Relaxed surfaces of B10Zr4Tb2Mg2Na (P-3m1)

Miller indices refer to the conventional cell with roughly a = 3.2 Å, c = 29.8 Å. A slab's termination, or an adsorbate's site, needn't be the most stable one. Unless it was free, the lattice is the bulk crystal's, which may come from another functional.

A (0001) slab (10 B, 2 Mg, 1 Na, 2 Tb and 4 Zr atoms), relaxed in r2SCAN+rVV10 with the first 13 atoms held:
19
Lattice="3.1944 0 0 -1.5972 2.7665 0 0 0 42.153" pbc="T T F"
B 1.597 0.922 13.118
B 0 1.844 13.118
Zr 0 0 14.887
B 1.597 0.922 16.645
B 0 1.844 16.645
Zr 0 0 18.404
B 1.597 0.922 20.173
B 0 1.844 20.173
Zr 0 0 21.941
B 1.597 0.922 23.696
B 0 1.844 23.699
Tb 0 0 25.601
Mg 0 1.844 28.607
Tb 0 0 7.697
B 1.597 0.922 9.594
B 0 1.844 9.594
Zr 0 0 11.357
Na 0 0 31.545
Mg 1.597 0.922 34.487

A (01-16) slab (50 B, 10 Mg, 5 Na, 10 Tb and 20 Zr atoms), relaxed in r2SCAN+rVV10 with the first 38 atoms held:
95
Lattice="3.1944 0 0 0 34.0923 0 0 0 28.6517" pbc="T T F"
B 1.597 0.836 12.206
B 1.597 30.949 12.312
Zr 0 32.935 12.261
B 1.597 22.995 12.523
Tb 0 20.882 12.645
B 0 5.263 12.905
Mg 1.597 10.897 12.932
B 0 1.285 13.011
Zr 1.597 3.278 12.956
Na 1.597 14.352 13.118
B 0 27.419 13.224
Mg 1.597 17.808 13.303
B 0 23.442 13.33
Zr 1.597 25.426 13.279
Tb 0 7.822 13.59
B 1.597 5.709 13.712
B 1.597 31.847 13.923
B 1.597 27.868 14.03
Zr 0 29.862 13.974
B 0 2.183 14.622
Zr 1.597 0.189 14.678
B 0 32.296 14.729
B 0 24.342 14.939
Tb 1.597 22.229 15.061
B 1.597 6.61 15.322
Mg 0 12.244 15.349
B 1.597 2.632 15.427
Zr 0 4.625 15.372
Na 0 15.699 15.534
B 1.597 28.766 15.641
Mg 0 19.155 15.719
B 1.597 24.789 15.746
Zr 0 26.773 15.696
Tb 1.597 9.169 16.007
B 0 7.056 16.129
B 0 33.194 16.34
B 0 29.215 16.446
Zr 1.597 31.209 16.39
Tb 0 19.094 6.66
B 1.597 20.533 7.759
Mg 1.597 16.497 8.282
Zr 1.597 22.892 8.437
B 0 20.907 8.454
B 0 24.72 8.567
B 1.597 25.223 9.19
Zr 0 27.226 9.158
B 1.597 29.069 9.265
Zr 1.597 31.599 9.84
B 0 29.59 9.883
B 0 33.461 9.921
Na 0 13.059 10.043
Tb 1.597 19.518 10.039
B 0 21.69 10.081
Zr 0 1.897 10.527
B 1.597 3.717 10.631
Mg 0 9.431 10.647
B 1.597 33.984 10.551
B 1.597 26.112 10.808
Mg 0 16.5 10.945
B 1.597 22.131 10.876
Zr 0 24.114 10.922
Tb 1.597 6.286 11.019
B 0 4.246 11.291
B 0 30.507 11.503
B 0 26.558 11.603
Zr 1.597 28.526 11.619
Zr 0 1.525 17.033
B 1.597 3.493 17.049
B 1.597 33.637 17.148
B 1.597 25.803 17.359
Zr 1.597 5.938 17.729
Mg 1.597 13.574 17.742
Tb 0 23.766 17.66
B 0 3.94 17.844
B 0 7.922 17.775
Mg 1.597 20.625 17.955
B 0 26.334 18.02
Zr 1.597 28.153 18.125
B 0 30.159 18.101
B 1.597 8.363 18.571
Tb 0 10.534 18.613
Na 1.597 17.086 18.655
B 1.597 30.682 18.731
B 1.597 0.462 18.77
Zr 0 32.545 18.811
B 0 0.982 19.387
Zr 1.597 2.826 19.493
B 0 4.829 19.462
B 1.597 5.332 20.084
Zr 0 7.161 20.212
B 1.597 9.145 20.197
Mg 0 13.549 20.419
Na 0 21.127 20.74
B 0 9.518 20.892
Tb 1.597 10.947 22.005

A (10-16) slab (50 B, 10 Mg, 5 Na, 10 Tb and 20 Zr atoms), relaxed in r2SCAN+rVV10 with the first 38 atoms held:
95
Lattice="3.1944 0 0 0 34.0923 0 0 0 28.6756" pbc="T T F"
B 1.597 25.174 12.204
Zr 0 27.168 12.26
B 1.597 29.154 12.311
B 1.597 3.018 12.523
Mg 0 8.652 12.496
Tb 0 5.128 12.643
B 0 20.751 12.905
Zr 1.597 22.732 12.954
B 0 24.725 13.01
Na 1.597 11.658 13.116
B 0 32.684 13.223
Zr 1.597 0.584 13.278
B 0 2.566 13.327
Tb 0 18.188 13.589
Mg 0 14.665 13.736
B 1.597 20.299 13.709
B 1.597 28.256 13.922
Zr 0 30.241 13.972
B 1.597 32.235 14.028
B 0 23.827 14.62
Zr 1.597 25.821 14.676
B 0 27.807 14.727
B 0 1.671 14.939
Mg 1.597 7.305 14.912
Tb 1.597 3.782 15.06
B 1.597 19.404 15.322
Zr 0 21.385 15.371
B 1.597 23.379 15.426
Na 0 10.311 15.533
B 1.597 31.337 15.639
B 1.597 1.219 15.743
Zr 0 33.33 15.694
Tb 1.597 16.841 16.005
B 0 18.952 16.126
Mg 1.597 13.318 16.153
B 0 26.909 16.338
Zr 1.597 28.894 16.389
B 0 30.888 16.445
Tb 0 7.296 7.095
B 1.597 5.599 7.827
Zr 1.597 3.166 8.448
B 0 5.165 8.481
B 0 1.327 8.559
B 1.597 0.812 9.176
Zr 0 32.893 9.157
B 1.597 31.043 9.261
Mg 1.597 9.767 9.687
Zr 1.597 28.507 9.839
B 0 26.643 9.918
B 0 30.521 9.877
B 0 4.326 10.093
Tb 1.597 6.492 10.156
Na 0 13.043 10.21
Zr 0 24.108 10.53
B 1.597 26.118 10.545
B 1.597 22.276 10.629
B 1.597 34 10.804
Zr 0 1.904 10.92
B 1.597 3.877 10.885
Tb 1.597 19.708 11.069
B 0 21.749 11.284
Mg 1.597 16.095 11.389
B 0 29.598 11.501
Zr 1.597 31.581 11.615
B 0 33.55 11.6
Zr 0 24.476 17.035
B 1.597 22.505 17.052
B 1.597 26.461 17.148
Mg 0 5.967 17.24
B 1.597 0.21 17.363
Tb 0 2.255 17.661
Zr 1.597 20.056 17.733
B 0 18.079 17.765
B 0 22.051 17.848
B 0 33.764 18.017
B 0 29.94 18.102
Zr 1.597 31.949 18.124
Na 1.597 8.895 18.4
Tb 0 15.456 18.476
B 1.597 17.622 18.556
B 1.597 29.413 18.729
Mg 0 12.16 18.808
B 1.597 25.534 18.775
Zr 0 27.549 18.809
B 0 25.012 19.389
B 0 21.137 19.48
Zr 1.597 23.156 19.492
Mg 1.597 4.851 19.636
B 1.597 20.617 20.095
B 1.597 16.76 20.169
Zr 0 18.768 20.201
B 0 16.309 20.813
Na 0 7.666 21.288
Mg 1.597 11.051 21.282
Tb 1.597 14.599 21.566

A (01-15) slab (50 B, 10 Mg, 5 Na, 10 Tb and 20 Zr atoms), relaxed in r2SCAN+rVV10 with the first 51 atoms held:
95
Lattice="3.1944 0 0 -1.5972 32.8344 0 0 0 30.4155" pbc="T T F"
B 0 26.916 12.094
Zr 1.597 28.908 12.185
Mg 1.597 11.236 12.26
B 0 30.892 12.281
B 1.597 6.006 12.656
Tb 0 8.122 12.69
Na 1.597 14.669 12.699
Tb 0 21.216 12.708
B 1.597 23.332 12.742
Mg 1.597 18.102 13.138
B 1.597 31.28 13.117
Zr 1.597 0.43 13.212
B 0 2.422 13.304
B 0 23.718 13.579
Zr 1.597 25.701 13.675
B 0 27.693 13.767
B 1.597 2.811 14.14
Zr 0 4.802 14.232
B 1.597 6.785 14.327
B 1.597 28.081 14.603
Zr 0 30.074 14.694
Mg 0 12.402 14.769
B 1.597 32.057 14.79
B 0 7.171 15.165
Tb 1.597 9.287 15.199
Na 0 15.834 15.208
Tb 1.597 22.381 15.217
B 0 24.498 15.251
Mg 0 19.267 15.647
B 0 32.446 15.626
Zr 0 1.595 15.721
B 1.597 3.588 15.813
B 1.597 24.884 16.088
Zr 0 26.867 16.184
B 1.597 28.858 16.276
B 0 3.976 16.649
Zr 1.597 5.968 16.741
B 0 7.951 16.836
B 0 29.247 17.112
Zr 1.597 31.239 17.203
B 1.597 0.388 17.299
Mg 1.597 13.567 17.278
B 1.597 8.336 17.674
Tb 0 10.453 17.708
Na 1.597 17 17.717
Tb 0 23.547 17.726
B 1.597 25.663 17.76
B 0 0.777 18.135
Zr 1.597 2.761 18.23
Mg 1.597 20.433 18.156
B 0 4.753 18.322
Tb 0 19.892 6.579
B 1.597 21.224 7.802
Mg 1.597 17.196 7.996
B 0 21.546 8.524
Zr 1.597 23.52 8.654
B 0 25.331 8.921
Na 0 13.778 9.583
B 1.597 25.785 9.576
Zr 0 27.786 9.678
B 1.597 29.633 9.9
Tb 1.597 20.049 10.004
B 0 22.204 10.206
B 0 30.108 10.565
Mg 0 17.008 10.674
Zr 1.597 32.122 10.699
B 1.597 1.148 10.916
B 1.597 22.583 11.033
Zr 0 24.554 11.225
B 1.597 26.552 11.254
B 0 1.627 11.579
Zr 1.597 3.663 11.722
B 0 5.512 11.962
B 0 26.157 18.454
Zr 1.597 28.006 18.694
B 0 30.042 18.836
B 1.597 5.117 19.162
Zr 0 7.115 19.19
B 1.597 9.086 19.382
B 1.597 30.521 19.499
Mg 0 14.661 19.742
Zr 0 32.382 19.716
B 0 1.561 19.85
B 0 9.465 20.209
Tb 1.597 11.619 20.411
B 1.597 2.036 20.516
Zr 0 3.883 20.737
B 1.597 5.884 20.839
Na 0 17.891 20.832
B 0 6.338 21.495
Zr 1.597 8.149 21.761
B 0 10.123 21.892
Mg 1.597 14.473 22.419
B 1.597 10.445 22.613
Tb 0 11.777 23.837

A (01-14) slab (40 B, 8 Mg, 4 Na, 8 Tb and 16 Zr atoms), relaxed in r2SCAN+rVV10 with the first 38 atoms held:
76
Lattice="3.1944 0 0 0 31.7682 0 0 0 27.2935" pbc="T T F"
B 1.597 22.908 11.349
B 0 30.483 11.486
B 1.597 6.287 11.623
Mg 1.597 11.533 11.641
Zr 0 24.877 11.601
Zr 1.597 0.685 11.737
Tb 0 8.395 11.824
B 1.597 26.855 11.85
B 0 2.664 11.986
Na 1.597 14.92 12.35
B 0 27.177 12.714
B 1.597 2.986 12.85
Tb 0 21.446 12.876
Zr 1.597 29.156 12.963
Zr 0 4.964 13.099
Mg 1.597 18.308 13.059
B 1.597 23.553 13.077
B 0 31.126 13.215
B 1.597 6.933 13.351
B 0 23.872 13.943
B 1.597 31.447 14.079
B 0 7.251 14.216
Mg 0 12.497 14.235
Zr 1.597 25.841 14.195
Zr 0 1.649 14.331
Tb 1.597 9.358 14.417
B 0 27.819 14.443
B 1.597 3.628 14.579
Na 0 15.884 14.943
B 1.597 28.14 15.308
B 0 3.949 15.443
Tb 1.597 22.41 15.47
Zr 0 30.119 15.556
Zr 1.597 5.927 15.692
Mg 0 19.271 15.652
B 0 24.517 15.67
B 1.597 0.321 15.808
B 0 7.896 15.944
Tb 0 20.564 6.674
Mg 1.597 17.754 7.87
B 1.597 21.793 8.001
B 0 29.418 8.349
B 0 22.056 8.748
B 1.597 29.582 8.805
Zr 1.597 24.023 9.01
Na 0 14.221 9.207
Zr 0 31.661 9.154
B 0 25.814 9.385
B 1.597 1.688 9.536
Tb 1.597 20.46 10.107
B 1.597 26.197 10.11
B 0 2.069 10.234
Zr 0 28.158 10.352
Zr 1.597 4.059 10.514
Mg 0 17.382 10.538
B 0 22.601 10.47
B 1.597 30.183 10.611
B 0 5.864 10.905
B 1.597 24.951 16.393
B 0 0.632 16.646
B 1.597 8.195 16.826
Mg 1.597 13.408 16.757
Zr 0 26.775 16.779
Zr 1.597 2.624 16.894
B 1.597 28.783 17.091
B 0 4.564 17.191
Tb 0 10.33 17.199
B 0 29.194 17.786
B 1.597 4.947 17.905
Na 1.597 16.567 18.091
Zr 1.597 30.997 18.071
Zr 0 6.76 18.288
B 1.597 8.725 18.55
B 0 8.987 19.298
Mg 0 13.035 19.427
Tb 1.597 10.22 20.622

A (01-16) slab (50 B, 10 Mg, 5 Na, 10 Tb and 20 Zr atoms), relaxed in r2SCAN+rVV10 with the first 29 atoms held:
95
Lattice="3.1944 0 0 0 34.0923 0 0 0 26.8697" pbc="T T F"
Tb 1.597 11.863 11.491
B 0 9.75 11.613
B 0 1.796 11.824
B 0 31.909 11.93
Zr 1.597 33.903 11.875
B 1.597 6.224 12.523
B 1.597 2.245 12.629
Zr 0 4.23 12.578
B 1.597 28.383 12.84
Tb 0 26.27 12.962
B 0 10.651 13.223
Mg 1.597 16.284 13.25
B 0 6.673 13.328
Zr 1.597 8.666 13.273
Na 1.597 19.74 13.435
B 0 32.807 13.541
Mg 1.597 23.196 13.62
B 0 28.829 13.647
Zr 1.597 30.814 13.597
Tb 0 13.21 13.907
B 1.597 11.097 14.03
B 1.597 3.143 14.24
Zr 0 1.158 14.291
B 1.597 33.256 14.347
B 0 7.571 14.939
B 0 3.592 15.046
Zr 1.597 5.577 14.995
B 0 29.73 15.256
Tb 1.597 27.617 15.379
Tb 0 24.414 7.008
Zr 0 1.496 7.751
B 1.597 3.422 7.871
B 1.597 33.825 7.932
Na 1.597 16.552 7.988
B 1.597 25.871 8.09
Zr 1.597 5.927 8.448
B 0 3.921 8.472
Mg 1.597 13.356 8.548
B 0 7.728 8.586
Mg 1.597 21.775 8.565
B 0 26.252 8.783
Zr 1.597 28.236 8.761
Tb 0 10.287 8.919
B 0 30.036 8.896
B 1.597 8.255 9.236
Zr 0 32.575 9.349
B 1.597 0.487 9.47
B 1.597 30.556 9.513
B 0 4.864 10.109
B 0 0.918 10.241
Zr 1.597 2.885 10.221
Tb 1.597 24.878 10.378
B 0 27.047 10.407
Na 0 18.578 10.493
B 1.597 9.289 10.801
Mg 0 15.013 10.808
B 1.597 5.321 10.898
Zr 0 7.294 10.928
B 1.597 31.48 11.11
Mg 0 21.896 11.248
B 1.597 27.502 11.197
Zr 0 29.482 11.248
Zr 0 9.998 15.621
Mg 0 17.584 15.622
B 1.597 11.978 15.673
B 1.597 8 15.76
Zr 0 32.186 15.942
B 1.597 0.067 15.972
Mg 0 24.467 16.062
B 1.597 30.191 16.069
Na 0 20.902 16.377
B 0 12.433 16.462
Tb 1.597 14.602 16.492
Zr 1.597 2.503 16.648
B 0 4.469 16.629
B 0 0.524 16.761
B 1.597 4.9 17.399
B 1.597 8.924 17.357
Zr 0 6.905 17.521
B 1.597 31.225 17.634
B 0 9.444 17.973
Tb 0 29.193 17.951
Zr 1.597 11.244 18.109
B 0 13.228 18.087
Mg 1.597 17.705 18.305
Mg 1.597 26.124 18.322
B 0 31.752 18.284
B 0 1.467 18.397
Zr 1.597 33.553 18.421
B 1.597 13.609 18.779
B 1.597 5.655 18.938
Na 1.597 22.928 18.882
B 1.597 1.966 18.998
Zr 0 3.892 19.119
Tb 0 15.066 19.862
